Relaxed structures from a DFT study of the Mo-terminated A15 Mo3Si(001) / 7 Cl atoms per nm² / Mo2Si-terminated A15 Mo3Si(001) junction

They can include metastable forms and reference structures, such as a clean host or a free molecule. Learned potentials proposed many of the starting structures, and made any amorphous part.

The stack (Cl5Mo81Si27), relaxed in r2SCAN under constraints:
113
Lattice="6.9069 0 0 -3.4535 10.3604 0 0 0 39" pbc="T T F"
Mo 1.727 1.727 6.5
Mo -1.727 5.18 6.5
Mo 1.727 8.634 6.5
Si 0 0 7.721
Mo 4.317 0.863 7.721
Mo -0.863 2.59 7.721
Si 3.453 3.453 7.721
Mo 0.863 4.317 7.721
Mo 2.59 6.044 7.721
Si 0 6.907 7.721
Mo -2.59 7.77 7.721
Mo -0.863 9.497 7.721
Mo 1.727 1.727 8.942
Mo -1.727 5.18 8.942
Mo 1.727 8.634 8.942
Si 3.453 0 10.163
Mo 6.044 0.863 10.163
Mo 4.317 2.59 10.163
Si 0 3.453 10.163
Mo 2.59 4.317 10.163
Mo 0.863 6.044 10.163
Si 3.453 6.907 10.163
Mo -0.863 7.77 10.163
Mo -2.59 9.497 10.163
Mo 1.733 1.719 11.493
Mo 5.168 5.171 11.471
Mo 1.733 8.641 11.475
Mo 0.88 4.305 12.528
Mo 2.591 6.037 12.545
Si -0.009 6.907 12.548
Si -0.003 0.013 12.608
Mo 4.318 0.874 12.588
Mo 6.043 2.576 12.567
Si 3.451 3.449 12.628
Mo -2.592 7.777 12.563
Mo -0.869 9.487 12.581
Mo 5.175 5.184 13.943
Mo 1.753 8.617 13.982
Mo 1.744 1.711 14.051
Si 3.489 0.008 14.848
Si -0.013 3.481 14.804
Mo 0.915 6.052 14.774
Si 3.489 6.891 14.908
Mo -0.88 7.773 14.934
Mo 6.032 0.942 15.044
Mo 2.516 4.332 15.008
Mo -2.614 9.449 14.975
Mo 4.321 2.627 15.079
Mo 1.05 9.386 16.878
Mo 2.57 0.958 16.996
Cl 0.311 6.992 17.024
Mo 0.793 2.606 17.075
Cl 5.215 4.018 17.175
Si -3.423 10.321 17.198
Cl 2.241 4.547 17.441
Mo -1.442 8.734 17.476
Mo 5.161 1.627 17.913
Cl -2.019 6.645 18.875
Si -0.016 10.114 19.301
Mo 0.873 0.608 19.447
Cl 1.947 6.966 19.402
Mo 2.443 9.346 19.387
Mo 2.711 2.404 19.452
Mo 4.465 4.129 19.518
Si 0.061 3.108 19.555
Mo 5.166 1.462 20.53
Mo -1.771 8.433 20.511
Mo 1.817 4.835 20.598
Mo 2.587 0.631 21.814
Si 3.468 3.197 21.845
Mo -0.887 4.085 21.83
Mo 2.551 7.484 21.776
Mo 0.808 9.266 21.816
Si 3.423 10.069 21.792
Mo 0.842 2.319 21.873
Mo 4.289 5.807 21.922
Si -0.073 6.655 21.864
Mo 5.176 1.463 22.998
Mo 1.7 4.919 22.978
Mo -1.768 8.401 22.971
Mo 0.85 0.596 24.243
Mo 0.841 7.526 24.245
Mo 2.576 9.25 24.242
Mo 2.569 2.342 24.257
Si -0.03 3.202 24.281
Mo 4.291 4.064 24.26
Mo -0.883 5.797 24.27
Si 3.418 6.669 24.274
Si -0.022 10.102 24.273
Mo 5.158 1.474 25.476
Mo 1.705 4.927 25.476
Mo -1.749 8.381 25.476
Mo 2.568 0.61 26.697
Mo 0.841 2.337 26.697
Si 3.431 3.2 26.697
Mo -0.886 4.064 26.697
Mo 4.295 5.79 26.697
Si -0.022 6.654 26.697
Mo 2.568 7.517 26.697
Mo 0.841 9.244 26.697
Si 3.431 10.107 26.697
Mo 5.158 1.474 27.918
Mo 1.705 4.927 27.918
Mo -1.749 8.381 27.918
Mo 0.841 0.61 29.139
Mo 2.568 2.337 29.139
Si -0.022 3.2 29.139
Mo 4.295 4.064 29.139
Mo -0.886 5.79 29.139
Si 3.431 6.654 29.139
Mo 0.841 7.517 29.139
Mo 2.568 9.244 29.139
Si -0.022 10.107 29.139

The stack (Cl5Mo81Si27), relaxed in r2SCAN under constraints:
113
Lattice="6.9069 0 0 -3.4535 10.3604 0 0 0 39" pbc="T T F"
Mo 1.727 1.727 6.5
Mo -1.727 5.18 6.5
Mo 1.727 8.634 6.5
Si 0 0 7.721
Mo 4.317 0.863 7.721
Mo -0.863 2.59 7.721
Si 3.453 3.453 7.721
Mo 0.863 4.317 7.721
Mo 2.59 6.044 7.721
Si 0 6.907 7.721
Mo -2.59 7.77 7.721
Mo -0.863 9.497 7.721
Mo 1.727 1.727 8.942
Mo -1.727 5.18 8.942
Mo 1.727 8.634 8.942
Si 3.453 0 10.163
Mo 6.044 0.863 10.163
Mo 4.317 2.59 10.163
Si 0 3.453 10.163
Mo 2.59 4.317 10.163
Mo 0.863 6.044 10.163
Si 3.453 6.907 10.163
Mo -0.863 7.77 10.163
Mo -2.59 9.497 10.163
Mo 5.176 5.17 11.438
Mo 1.731 8.626 11.386
Mo 1.73 1.738 11.491
Si 0.005 0.026 12.579
Mo 4.324 0.866 12.587
Mo -0.861 2.608 12.575
Si 3.449 3.448 12.62
Mo 0.876 4.325 12.602
Mo 2.61 6.044 12.605
Si -0.011 6.883 12.588
Mo -2.589 7.768 12.609
Mo -0.856 9.497 12.575
Mo 1.703 8.624 13.782
Mo -1.699 5.198 13.938
Mo 1.703 1.725 14
Mo 4.375 2.584 14.897
Mo 6.014 0.828 14.961
Si 0.008 3.455 14.988
Mo 2.582 4.349 14.99
Mo 0.873 6.012 15.011
Mo -0.867 7.778 14.98
Mo -2.615 9.481 14.951
Si -0.073 10.342 14.982
Si 3.45 6.876 15.093
Mo 1.755 8.617 16.182
Mo 5.14 5.182 16.553
Cl 3.475 3.385 17.098
Si -0.064 6.971 17.297
Mo -2.508 7.919 17.343
Cl 5.55 0.449 17.41
Mo -0.666 9.57 17.49
Mo 2.4 6.054 17.576
Cl 1.631 1.182 18.31
Cl -0.522 3.57 18.342
Mo 1.87 8.33 18.622
Mo 0.321 5.577 19.38
Mo 4.473 6.369 19.59
Mo -0.522 8.118 19.72
Cl 4.319 1.566 19.816
Si -2.955 8.964 19.818
Si 2.654 4.645 19.924
Mo 2.256 0.302 20.645
Mo 5.2 3.845 20.612
Mo 2.126 7.12 20.835
Si 0.386 1.996 22.015
Mo 1.176 4.58 22.026
Mo -0.503 6.351 22.007
Si 0.397 8.97 21.994
Mo 4.7 1.151 22.144
Mo 2.925 2.92 22.069
Si 3.845 5.491 22.065
Mo -2.212 8.053 22.111
Mo 2.966 9.814 22.081
Mo 5.565 3.744 23.119
Mo 2.092 0.297 23.171
Mo 2.078 7.203 23.235
Mo -0.501 8.071 24.45
Mo 6.411 1.161 24.482
Si 3.827 2.019 24.474
Mo 1.226 2.867 24.453
Mo 2.963 4.596 24.452
Si 0.356 5.459 24.463
Mo 4.678 6.323 24.469
Si 3.812 8.943 24.486
Mo 1.215 9.781 24.482
Mo 2.094 0.287 25.678
Mo 5.547 3.741 25.678
Mo 2.094 7.194 25.678
Mo 4.684 1.151 26.899
Si 0.367 2.014 26.899
Mo 2.957 2.878 26.899
Mo 1.231 4.604 26.899
Si 3.821 5.468 26.899
Mo -0.496 6.331 26.899
Mo -2.223 8.058 26.899
Si 0.367 8.921 26.899
Mo 2.957 9.784 26.899
Mo 2.094 0.287 28.12
Mo 5.547 3.741 28.12
Mo 2.094 7.194 28.12
Mo 6.411 1.151 29.341
Si 3.821 2.014 29.341
Mo 1.231 2.878 29.341
Mo 2.957 4.604 29.341
Si 0.367 5.468 29.341
Mo 4.684 6.331 29.341
Mo -0.496 8.058 29.341
Si 3.821 8.921 29.341
Mo 1.231 9.784 29.341

The stack (Cl5Mo81Si27), relaxed in r2SCAN under constraints:
113
Lattice="6.9069 0 0 -3.4535 10.3604 0 0 0 39" pbc="T T F"
Mo 1.727 1.727 6.5
Mo -1.727 5.18 6.5
Mo 1.727 8.634 6.5
Si 0 0 7.721
Mo 4.317 0.863 7.721
Mo -0.863 2.59 7.721
Si 3.453 3.453 7.721
Mo 0.863 4.317 7.721
Mo 2.59 6.044 7.721
Si 0 6.907 7.721
Mo -2.59 7.77 7.721
Mo -0.863 9.497 7.721
Mo 1.727 1.727 8.942
Mo -1.727 5.18 8.942
Mo 1.727 8.634 8.942
Si 3.453 0 10.163
Mo 6.044 0.863 10.163
Mo 4.317 2.59 10.163
Si 0 3.453 10.163
Mo 2.59 4.317 10.163
Mo 0.863 6.044 10.163
Si 3.453 6.907 10.163
Mo -0.863 7.77 10.163
Mo -2.59 9.497 10.163
Mo 1.72 1.726 11.422
Mo -1.722 5.181 11.42
Mo 1.73 8.635 11.491
Mo 4.326 0.87 12.572
Mo -0.845 2.594 12.594
Si 3.453 3.442 12.573
Mo 0.859 4.32 12.611
Mo 2.593 6.035 12.619
Si 0.016 6.915 12.589
Mo 4.318 7.763 12.577
Mo -0.879 9.506 12.561
Si 3.44 10.349 12.604
Mo 1.705 1.741 13.887
Mo 5.18 5.157 13.867
Mo 1.745 8.633 13.994
Si 3.473 0.02 14.882
Mo 4.32 2.563 14.947
Mo -0.876 7.766 14.871
Mo 6.051 0.842 15.033
Mo 2.578 4.288 14.983
Mo 0.892 6.02 14.995
Si 3.461 6.901 15.006
Mo -2.539 9.523 14.958
Si -0.011 3.451 15.076
Mo 1.625 1.718 16.474
Mo 5.173 5.195 16.476
Si 3.428 3.258 17.205
Cl -0.31 7.094 17.183
Cl 5.497 0.336 17.432
Mo 5.903 2.631 17.386
Mo 0.912 4.314 17.427
Mo 2.935 5.78 17.377
Cl -1.817 9.869 17.475
Cl 2.617 8.067 17.772
Mo 0.551 0.829 19.28
Mo 2.362 2.463 19.376
Mo 4.282 4.253 19.393
Mo -0.973 5.994 19.354
Cl 0.376 9.291 19.461
Si -0.108 3.378 19.569
Si 3.433 6.845 19.589
Mo 1.652 5.085 20.324
Mo 5.049 1.615 20.433
Mo -1.768 8.531 20.524
Si 3.341 10.217 21.622
Mo 2.482 0.767 21.747
Si 3.35 3.357 21.724
Si -0.052 6.782 21.671
Mo 0.763 2.461 21.795
Mo -0.942 4.222 21.816
Mo 4.235 5.927 21.837
Mo 2.503 7.655 21.825
Mo 0.752 9.421 21.815
Mo 5.091 1.626 22.878
Mo 1.626 5.069 22.868
Mo -1.826 8.532 22.904
Mo 0.757 0.747 24.146
Mo 2.502 2.486 24.158
Si -0.09 3.354 24.215
Mo 4.215 4.204 24.171
Mo -0.952 5.96 24.175
Si 3.338 6.805 24.21
Mo 0.753 7.669 24.176
Mo 2.502 9.408 24.179
Si -0.09 10.262 24.198
Mo 5.084 1.625 25.391
Mo 1.63 5.079 25.391
Mo -1.823 8.532 25.391
Mo 2.494 0.762 26.612
Mo 0.767 2.489 26.612
Si 3.357 3.352 26.612
Mo -0.96 4.215 26.612
Mo 4.22 5.942 26.612
Si -0.096 6.805 26.612
Mo 2.494 7.669 26.612
Mo 0.767 9.396 26.612
Si 3.357 10.259 26.612
Mo 5.084 1.625 27.833
Mo 1.63 5.079 27.833
Mo -1.823 8.532 27.833
Mo 0.767 0.762 29.054
Mo 2.494 2.489 29.054
Si -0.096 3.352 29.054
Mo 4.22 4.215 29.054
Mo -0.96 5.942 29.054
Si 3.357 6.805 29.054
Mo 0.767 7.669 29.054
Mo 2.494 9.396 29.054
Si -0.096 10.259 29.054

The stack (Cl5Mo84Si28), relaxed in r2SCAN under constraints:
117
Lattice="6.9069 0 0 -3.4535 10.3604 0 0 0 39" pbc="T T F"
Mo 1.727 1.727 6.5
Mo -1.727 5.18 6.5
Mo 1.727 8.634 6.5
Si 0 0 7.721
Mo 4.317 0.863 7.721
Mo -0.863 2.59 7.721
Si 3.453 3.453 7.721
Mo 0.863 4.317 7.721
Mo 2.59 6.044 7.721
Si 0 6.907 7.721
Mo -2.59 7.77 7.721
Mo -0.863 9.497 7.721
Mo 1.727 1.727 8.942
Mo -1.727 5.18 8.942
Mo 1.727 8.634 8.942
Si 3.453 0 10.163
Mo 6.044 0.863 10.163
Mo 4.317 2.59 10.163
Si 0 3.453 10.163
Mo 2.59 4.317 10.163
Mo 0.863 6.044 10.163
Si 3.453 6.907 10.163
Mo -0.863 7.77 10.163
Mo -2.59 9.497 10.163
Mo 1.733 1.728 11.403
Mo 1.724 8.635 11.432
Mo -1.723 5.191 11.486
Mo 0.869 4.31 12.543
Si 6.894 0.005 12.593
Mo 4.299 0.858 12.598
Mo 6.037 2.583 12.579
Si 3.466 3.473 12.581
Mo 2.598 6.058 12.562
Si -0.021 6.918 12.612
Mo -2.593 7.784 12.641
Mo -0.864 9.504 12.625
Mo 1.713 1.701 13.834
Mo 1.731 8.663 13.885
Mo -1.719 5.189 13.98
Mo 0.937 6.021 14.831
Mo 4.317 2.583 14.917
Mo 2.557 4.333 14.879
Mo 6.011 0.919 15.002
Si -0.002 3.456 14.956
Mo -2.618 9.527 15.035
Si 3.479 6.917 15.085
Mo -0.902 7.831 15.061
Si -0.015 10.359 15.14
Mo 1.765 1.798 16.3
Mo 1.702 8.658 16.507
Cl 0.284 6.71 16.975
Cl 3.463 3.396 17.133
Si -0.027 0.225 17.273
Mo 4.4 0.956 17.54
Mo 3.958 8.064 17.527
Mo -0.983 9.653 17.602
Cl 4.664 5.91 18.221
Cl -0.152 3.351 18.313
Mo 1.48 1.531 18.945
Si 1.029 8.863 18.911
Cl 1.97 5.654 19.163
Mo 3.135 9.919 19.688
Mo -1.288 8.938 20.249
Mo 3.867 0.539 20.276
Mo 5.717 2.229 20.288
Mo 3.881 7.032 20.291
Si 3.115 2.972 20.438
Mo 0.712 4.101 20.539
Si -0.474 6.472 20.563
Mo 1.288 1.257 21.449
Mo 4.842 4.673 21.44
Mo 1.332 8.222 21.386
Mo 5.624 0.372 22.638
Si 3.013 6.413 22.646
Mo 3.863 9.044 22.621
Si -0.438 9.881 22.642
Si -0.417 2.963 22.699
Mo 3.911 2.089 22.752
Mo 2.188 3.839 22.775
Mo 0.461 5.579 22.792
Mo -1.315 7.316 22.78
Mo 1.31 8.179 23.848
Mo 1.308 1.254 23.89
Mo 4.771 4.713 23.861
Mo 3.901 0.38 25.115
Mo 5.632 2.116 25.135
Mo 0.444 3.845 25.149
Mo 3.886 7.305 25.117
Mo -1.285 9.041 25.124
Si 3.035 9.889 25.118
Si 3.042 2.981 25.181
Mo 2.182 5.579 25.156
Si -0.411 6.45 25.188
Mo 1.311 1.26 26.36
Mo 4.765 4.713 26.36
Mo 1.311 8.167 26.36
Mo 5.628 0.397 27.581
Mo 3.901 2.123 27.581
Si -0.416 2.987 27.581
Mo 2.175 3.85 27.581
Mo 0.448 5.577 27.581
Si 3.038 6.44 27.581
Mo -1.279 7.304 27.581
Mo -3.006 9.03 27.581
Si -0.416 9.894 27.581
Mo 1.311 1.26 28.802
Mo 4.765 4.713 28.802
Mo 1.311 8.167 28.802
Mo 3.901 0.397 30.023
Mo 5.628 2.123 30.023
Si 3.038 2.987 30.023
Mo 0.448 3.85 30.023
Mo 2.175 5.577 30.023
Si -0.416 6.44 30.023
Mo 3.901 7.304 30.023
Mo -1.279 9.03 30.023
Si 3.038 9.894 30.023

The stack (Cl5Mo84Si28), relaxed in r2SCAN under constraints:
117
Lattice="6.9069 0 0 -3.4535 10.3604 0 0 0 39" pbc="T T F"
Mo 1.727 1.727 6.5
Mo -1.727 5.18 6.5
Mo 1.727 8.634 6.5
Si 0 0 7.721
Mo 4.317 0.863 7.721
Mo -0.863 2.59 7.721
Si 3.453 3.453 7.721
Mo 0.863 4.317 7.721
Mo 2.59 6.044 7.721
Si 0 6.907 7.721
Mo -2.59 7.77 7.721
Mo -0.863 9.497 7.721
Mo 1.727 1.727 8.942
Mo -1.727 5.18 8.942
Mo 1.727 8.634 8.942
Si 3.453 0 10.163
Mo 6.044 0.863 10.163
Mo 4.317 2.59 10.163
Si 0 3.453 10.163
Mo 2.59 4.317 10.163
Mo 0.863 6.044 10.163
Si 3.453 6.907 10.163
Mo -0.863 7.77 10.163
Mo -2.59 9.497 10.163
Mo 1.739 1.721 11.411
Mo 1.727 8.629 11.423
Mo -1.723 5.198 11.468
Mo 0.856 4.321 12.522
Si -0.001 0.003 12.62
Mo 4.315 0.841 12.597
Mo -0.855 2.571 12.559
Si 3.48 3.465 12.58
Mo 2.583 6.075 12.57
Si -0.015 6.911 12.643
Mo -2.589 7.785 12.64
Mo -0.851 9.499 12.616
Mo 1.75 1.694 13.846
Mo 1.718 8.685 13.883
Mo -1.715 5.193 13.972
Mo 2.489 4.324 14.826
Si 0.068 3.398 14.876
Mo 0.884 6.003 14.914
Mo 4.284 2.506 14.966
Mo 6.055 0.928 15.054
Si 3.409 7.054 15.067
Mo -0.881 7.81 15.097
Mo -2.54 9.553 15.076
Si 3.476 0.004 15.174
Cl 4.4 4.526 16.238
Mo 1.854 1.724 16.372
Mo 1.793 8.805 16.406
Cl -0.139 6.313 17.105
Si 0.113 0.188 17.383
Mo 4.552 0.865 17.631
Mo 3.861 7.982 17.607
Mo -0.868 9.508 17.609
Cl 1.44 3.646 17.994
Cl 5.384 3.064 18.295
Cl 3.473 5.813 18.577
Si 1.249 8.685 18.879
Mo 1.782 1.403 19
Mo 3.312 9.869 19.829
Mo 4.024 0.323 20.343
Mo -1.128 8.769 20.285
Mo 5.879 2.073 20.381
Mo 0.842 3.785 20.499
Si -0.283 6.25 20.501
Mo 3.975 7.071 20.474
Si 3.27 2.779 20.582
Mo 1.479 8.021 21.404
Mo 1.452 1.049 21.519
Mo 4.942 4.539 21.496
Mo 5.799 0.187 22.74
Si 3.162 6.223 22.737
Mo -2.875 8.86 22.736
Si -0.26 9.687 22.707
Mo 4.088 1.912 22.835
Si -0.241 2.809 22.77
Mo 2.33 3.653 22.838
Mo 0.606 5.394 22.818
Mo -1.137 7.132 22.803
Mo 4.932 4.536 23.912
Mo 1.471 7.986 23.896
Mo 1.478 1.072 23.954
Mo 4.062 0.197 25.188
Mo 5.799 1.933 25.199
Si 3.207 2.801 25.239
Mo 0.605 3.663 25.212
Mo 2.344 5.394 25.21
Si -0.245 6.263 25.226
Mo 4.057 7.12 25.175
Mo -1.116 8.854 25.193
Si 3.193 9.702 25.199
Mo 1.475 1.075 26.42
Mo 4.928 4.529 26.42
Mo 1.475 7.982 26.42
Mo 5.791 0.212 27.641
Mo 4.065 1.939 27.641
Si -0.252 2.802 27.641
Mo 2.338 3.665 27.641
Mo 0.611 5.392 27.641
Si 3.201 6.255 27.641
Mo -1.115 7.119 27.641
Mo -2.842 8.846 27.641
Si -0.252 9.709 27.641
Mo 1.475 1.075 28.862
Mo 4.928 4.529 28.862
Mo 1.475 7.982 28.862
Mo 4.065 0.212 30.083
Mo 5.791 1.939 30.083
Si 3.201 2.802 30.083
Mo 0.611 3.665 30.083
Mo 2.338 5.392 30.083
Si -0.252 6.255 30.083
Mo 4.065 7.119 30.083
Mo -1.115 8.846 30.083
Si 3.201 9.709 30.083

The stack (Cl5Mo87Si29), relaxed in r2SCAN under constraints:
121
Lattice="6.9069 0 0 -3.4535 10.3604 0 0 0 39" pbc="T T F"
Mo 1.727 1.727 6.5
Mo -1.727 5.18 6.5
Mo 1.727 8.634 6.5
Si 0 0 7.721
Mo 4.317 0.863 7.721
Mo -0.863 2.59 7.721
Si 3.453 3.453 7.721
Mo 0.863 4.317 7.721
Mo 2.59 6.044 7.721
Si 0 6.907 7.721
Mo -2.59 7.77 7.721
Mo -0.863 9.497 7.721
Mo 1.727 1.727 8.942
Mo -1.727 5.18 8.942
Mo 1.727 8.634 8.942
Si 3.453 0 10.163
Mo 6.044 0.863 10.163
Mo 4.317 2.59 10.163
Si 0 3.453 10.163
Mo 2.59 4.317 10.163
Mo 0.863 6.044 10.163
Si 3.453 6.907 10.163
Mo -0.863 7.77 10.163
Mo -2.59 9.497 10.163
Mo 1.722 1.727 11.432
Mo -1.719 5.179 11.435
Mo 1.727 8.639 11.487
Mo -2.588 7.769 12.541
Mo -0.868 9.506 12.542
Si 6.894 0.001 12.63
Mo 4.316 0.863 12.621
Mo 6.042 2.585 12.607
Si 3.451 3.462 12.588
Mo 0.86 4.318 12.586
Mo 2.584 6.042 12.577
Si 0.003 6.91 12.608
Mo 1.757 1.737 13.894
Mo 5.158 5.182 13.926
Mo 1.716 8.632 13.972
Si 0.013 3.397 14.95
Si 3.436 6.936 14.933
Mo -0.913 7.823 14.87
Mo -2.533 9.471 14.89
Mo 4.29 2.612 15.008
Mo 2.619 4.387 15.007
Mo 0.889 6.021 14.98
Si -0.014 10.339 15.006
Mo 5.994 0.88 15.075
Mo 1.673 1.797 16.485
Mo -1.339 5.084 16.457
Si 4.028 1.054 17.147
Si 1.13 4.265 17.069
Cl -0.052 7.228 17.106
Cl -3.173 10.108 17.148
Mo 6.016 2.665 17.318
Mo 3.522 3.59 17.706
Cl 4.184 5.909 18.304
Mo 2.93 1.616 19.434
Mo 1.053 3.267 19.372
Si 5.27 2.854 19.686
Cl -1.586 9.607 19.729
Cl 1.686 6.327 19.885
Mo 3.46 4.512 20.51
Mo 0.153 1.011 20.584
Mo 1.822 2.737 21.814
Mo 4.46 1.801 21.914
Mo -0.821 3.678 21.936
Si 1.827 9.63 21.915
Mo 2.725 0.141 21.981
Mo 0.906 5.331 22.011
Si -1.654 6.225 21.955
Mo 2.74 7.069 22.041
Mo -2.55 8.805 22.028
Mo 0.09 7.93 22.983
Mo 0.071 1.021 23.076
Mo 3.575 4.468 23.061
Si 5.277 2.752 24.342
Si 1.812 6.209 24.336
Si -1.623 9.639 24.341
Mo 4.412 0.164 24.354
Mo 2.683 1.887 24.367
Mo 0.96 3.605 24.398
Mo -0.763 5.335 24.372
Mo 4.408 7.056 24.389
Mo 2.687 8.797 24.386
Mo 0.1 1.017 25.543
Mo 3.535 4.475 25.529
Mo 0.094 7.927 25.467
Mo 2.685 0.147 26.781
Mo 4.42 1.887 26.783
Si 1.822 2.747 26.814
Mo -0.782 3.609 26.788
Mo 0.956 5.351 26.789
Si -1.63 6.203 26.816
Mo 2.677 7.063 26.784
Mo -2.491 8.796 26.787
Si 1.813 9.654 26.81
Mo 0.094 1.022 28.008
Mo 3.547 4.476 28.008
Mo 0.094 7.929 28.008
Mo 4.41 0.159 29.229
Mo 2.684 1.886 29.229
Si 5.274 2.749 29.229
Mo 0.957 3.612 29.229
Mo -0.77 5.339 29.229
Si 1.82 6.203 29.229
Mo 4.41 7.066 29.229
Mo 2.684 8.793 29.229
Si -1.633 9.656 29.229
Mo 0.094 1.022 30.45
Mo 3.547 4.476 30.45
Mo 0.094 7.929 30.45
Mo 2.684 0.159 31.671
Mo 4.41 1.886 31.671
Si 1.82 2.749 31.671
Mo -0.77 3.612 31.671
Mo 0.957 5.339 31.671
Si -1.633 6.203 31.671
Mo 2.684 7.066 31.671
Mo -2.496 8.793 31.671
Si 1.82 9.656 31.671

The stack (Cl5Mo90Si30), relaxed in r2SCAN under constraints:
125
Lattice="6.9069 0 0 -3.4535 10.3604 0 0 0 39" pbc="T T F"
Mo 1.727 1.727 6.5
Mo -1.727 5.18 6.5
Mo 1.727 8.634 6.5
Si 0 0 7.721
Mo 4.317 0.863 7.721
Mo -0.863 2.59 7.721
Si 3.453 3.453 7.721
Mo 0.863 4.317 7.721
Mo 2.59 6.044 7.721
Si 0 6.907 7.721
Mo -2.59 7.77 7.721
Mo -0.863 9.497 7.721
Mo 1.727 1.727 8.942
Mo -1.727 5.18 8.942
Mo 1.727 8.634 8.942
Si 3.453 0 10.163
Mo 6.044 0.863 10.163
Mo 4.317 2.59 10.163
Si 0 3.453 10.163
Mo 2.59 4.317 10.163
Mo 0.863 6.044 10.163
Si 3.453 6.907 10.163
Mo -0.863 7.77 10.163
Mo -2.59 9.497 10.163
Mo 1.72 1.732 11.422
Mo -1.718 5.172 11.406
Mo 1.727 8.634 11.485
Mo -0.867 9.502 12.546
Mo 4.301 0.873 12.602
Mo 6.042 2.581 12.602
Si 3.448 3.453 12.603
Mo 0.864 4.323 12.605
Mo 2.592 6.035 12.616
Si 0.007 6.907 12.627
Mo -2.583 7.77 12.551
Si 3.447 10.353 12.59
Mo 1.728 1.737 13.882
Mo 5.182 5.167 13.861
Mo 1.712 8.639 13.949
Si 3.525 6.891 14.928
Mo -0.869 7.818 14.913
Mo -2.577 9.503 14.922
Si 3.4 0.024 14.984
Mo 6.03 0.875 14.969
Mo 4.31 2.595 15.023
Si 0.009 3.48 14.966
Mo 2.627 4.334 15.062
Mo 0.909 6.066 15.108
Mo 5.192 5.09 16.39
Mo 1.639 1.864 16.485
Cl 0.617 7.806 16.993
Si 3.954 1.054 17.21
Mo 5.973 2.589 17.238
Cl 3.527 8.983 17.175
Si 0.836 4.381 17.276
Mo 2.718 5.973 17.255
Mo 3.293 3.542 17.874
Si 0.371 0.594 18.21
Cl -1.905 6.524 18.381
Mo 5.174 1.665 19.416
Mo -1.181 4.393 19.405
Mo 2.629 0.949 19.497
Mo 0.871 2.837 19.498
Si 1.756 5.251 19.527
Cl -0.253 8.83 19.852
Cl 3.121 8.243 19.969
Mo 3.48 3.619 20.567
Mo 0.064 0.234 20.661
Mo 1.517 8.867 21.654
Si -1.781 5.42 21.843
Si 1.686 1.993 21.874
Mo -0.896 2.808 21.931
Mo 0.782 4.563 21.876
Mo 4.233 1.142 21.991
Mo 2.534 6.228 21.961
Mo -0.992 9.774 21.992
Mo -2.661 8.008 22.124
Mo -0.069 7.178 22.973
Mo -0.086 0.291 23.127
Mo 3.416 3.708 23.083
Mo -0.921 4.583 24.327
Si 1.664 5.447 24.305
Mo 2.536 8.053 24.338
Mo 0.81 9.764 24.345
Mo 2.515 1.142 24.381
Si 5.111 2.003 24.365
Mo 0.812 2.857 24.351
Mo 4.265 6.293 24.366
Si -1.769 8.903 24.4
Mo -0.065 0.264 25.543
Mo 3.391 3.731 25.53
Mo -0.044 7.161 25.454
Mo 4.261 1.134 26.782
Si 1.666 1.997 26.811
Mo -0.925 2.861 26.773
Mo 0.802 4.59 26.77
Si -1.775 5.451 26.791
Mo 2.528 6.301 26.771
Mo -2.644 8.028 26.779
Si 1.661 8.885 26.789
Mo -0.921 9.761 26.788
Mo -0.059 0.265 28
Mo 3.394 3.718 28
Mo -0.059 7.172 28
Mo 2.531 1.128 29.221
Si 5.121 1.992 29.221
Mo 0.804 2.855 29.221
Mo -0.923 4.582 29.221
Si 1.668 5.445 29.221
Mo 4.258 6.308 29.221
Mo 2.531 8.035 29.221
Si -1.786 8.898 29.221
Mo 0.804 9.762 29.221
Mo -0.059 0.265 30.442
Mo 3.394 3.718 30.442
Mo -0.059 7.172 30.442
Mo 4.258 1.128 31.663
Si 1.668 1.992 31.663
Mo -0.923 2.855 31.663
Mo 0.804 4.582 31.663
Si -1.786 5.445 31.663
Mo 2.531 6.308 31.663
Mo -2.649 8.035 31.663
Si 1.668 8.898 31.663
Mo -0.923 9.762 31.663

One of the parted halves (Cl3Mo40Si14), relaxed in r2SCAN with the first 24 atoms held:
57
Lattice="6.9069 0 0 -3.4535 10.3604 0 0 0 39" pbc="T T F"
Mo 3.236 0.214 25.474
Mo -0.218 3.668 25.474
Mo 3.236 7.121 25.474
Mo 5.826 1.078 26.695
Si 1.509 1.941 26.695
Mo 4.099 2.804 26.695
Mo 2.372 4.531 26.695
Si 4.962 5.394 26.695
Mo 0.645 6.258 26.695
Mo -1.081 7.984 26.695
Si 1.509 8.848 26.695
Mo -2.808 9.711 26.695
Mo 3.236 0.214 27.916
Mo -0.218 3.668 27.916
Mo 3.236 7.121 27.916
Mo 0.645 1.078 29.137
Si 4.962 1.941 29.137
Mo 2.372 2.804 29.137
Mo 4.099 4.531 29.137
Si 1.509 5.394 29.137
Mo -1.081 6.258 29.137
Mo 0.645 7.984 29.137
Si -1.945 8.848 29.137
Mo 2.372 9.711 29.137
Cl 1.57 1.814 17.436
Cl 4.545 6.735 18.448
Cl 0.124 9.29 18.38
Mo 0.465 1.048 19.489
Si 4.959 2.046 19.515
Mo 2.456 2.901 19.497
Mo 4.142 4.613 19.607
Si 1.526 5.303 19.614
Mo 2.182 9.782 19.584
Mo 3.25 0.332 20.481
Mo -0.202 3.622 20.49
Mo 3.149 7.13 20.545
Si 1.507 1.94 21.78
Si 4.986 5.402 21.835
Si 1.491 8.823 21.812
Mo -2.793 9.702 21.788
Mo 5.811 1.055 21.894
Mo 4.102 2.809 21.91
Mo 2.385 4.531 21.933
Mo 0.635 6.28 21.874
Mo -1.093 7.994 21.899
Mo 3.237 0.224 22.947
Mo -0.22 3.659 22.959
Mo 3.233 7.13 22.962
Mo 0.657 1.079 24.241
Mo 2.371 9.697 24.24
Si 4.96 1.937 24.303
Mo 2.364 2.798 24.269
Mo 4.102 4.543 24.271
Si 1.49 5.408 24.294
Mo -1.093 6.258 24.259
Mo 0.646 7.994 24.262
Si -1.944 8.857 24.265
